Relaxed structures: I4/mmm In(101) on P-3m1 Ti2O(0001)

3 cells of In(101) on 4 of Ti2O(0001), with [13-1] along [11-20]; the film is strained by +2.9% and +2.3% in the plane and −4.4% along its normal. The learned potential PET-MAD placed the film on the substrate, for up to three pairs of terminations. DFT then relaxed up to 6 Å on each side of the interface, with the rest of the substrate held and the rest of the film rigid, and the same atoms of each slab alone.

The interface (In15O12Ti24), relaxed in r2SCAN+rVV10:
51
Lattice="5.8963 0 0 -2.9481 5.1063 0 0 0 38.4" pbc="T T F"
O -0.001 0.003 6.521
O 2.947 0.003 6.521
O -1.475 2.556 6.521
O 1.473 2.556 6.521
Ti -0.001 1.705 7.407
Ti 2.947 1.705 7.407
Ti -1.475 4.258 7.407
Ti 1.473 4.258 7.407
Ti 1.474 0.85 9.756
Ti 4.423 0.85 9.756
Ti 0 3.403 9.756
Ti 2.949 3.403 9.756
O 0 0 11.019
O 2.948 0 11.019
O -1.474 2.553 11.019
O 1.474 2.553 11.019
Ti 0 1.702 12.316
Ti 2.948 1.702 12.316
Ti -1.474 4.255 12.316
Ti 1.474 4.255 12.316
Ti 1.471 0.852 14.542
Ti 4.421 0.853 14.543
Ti -0.004 3.406 14.542
Ti 2.946 3.405 14.542
O -0.004 0.011 15.84
O -1.475 2.557 15.845
O 1.484 2.553 15.837
O -0.009 5.095 15.838
Ti 0.02 1.732 17.148
Ti 2.958 1.67 17.141
Ti 1.473 4.256 17.131
Ti -1.51 4.26 17.159
Ti 4.54 0.85 19.32
Ti 2.866 3.284 19.331
Ti -0.047 3.525 19.34
Ti 1.472 0.873 19.392
In 3.251 0.831 21.796
In 0.577 2.394 21.808
In -2.391 4.421 21.801
In 5.292 0.844 24.199
In 2.501 2.625 24.189
In -0.456 4.159 24.197
In 1.448 0.824 26.606
In 4.396 2.526 26.606
In 1.448 4.228 26.606
In 3.425 0.801 29.128
In 0.477 2.503 29.128
In 3.425 4.205 29.128
In 5.402 0.798 31.763
In 2.453 2.501 31.763
In -0.495 4.203 31.763

The strained slab of I4/mmm In(101) alone (In15), relaxed in r2SCAN+rVV10:
15
Lattice="5.8963 0 0 -2.9481 5.1063 0 0 0 24" pbc="T T F"
In 3.378 0.875 6.886
In 0.43 2.577 6.886
In 3.378 4.279 6.886
In 5.362 0.885 9.523
In 2.414 2.587 9.523
In -0.534 4.289 9.523
In 1.429 0.862 11.996
In 4.377 2.564 11.996
In 1.429 4.266 11.996
In 3.406 0.839 14.518
In 0.458 2.541 14.518
In 3.406 4.243 14.518
In 5.383 0.836 17.153
In 2.434 2.538 17.153
In -0.514 4.24 17.153
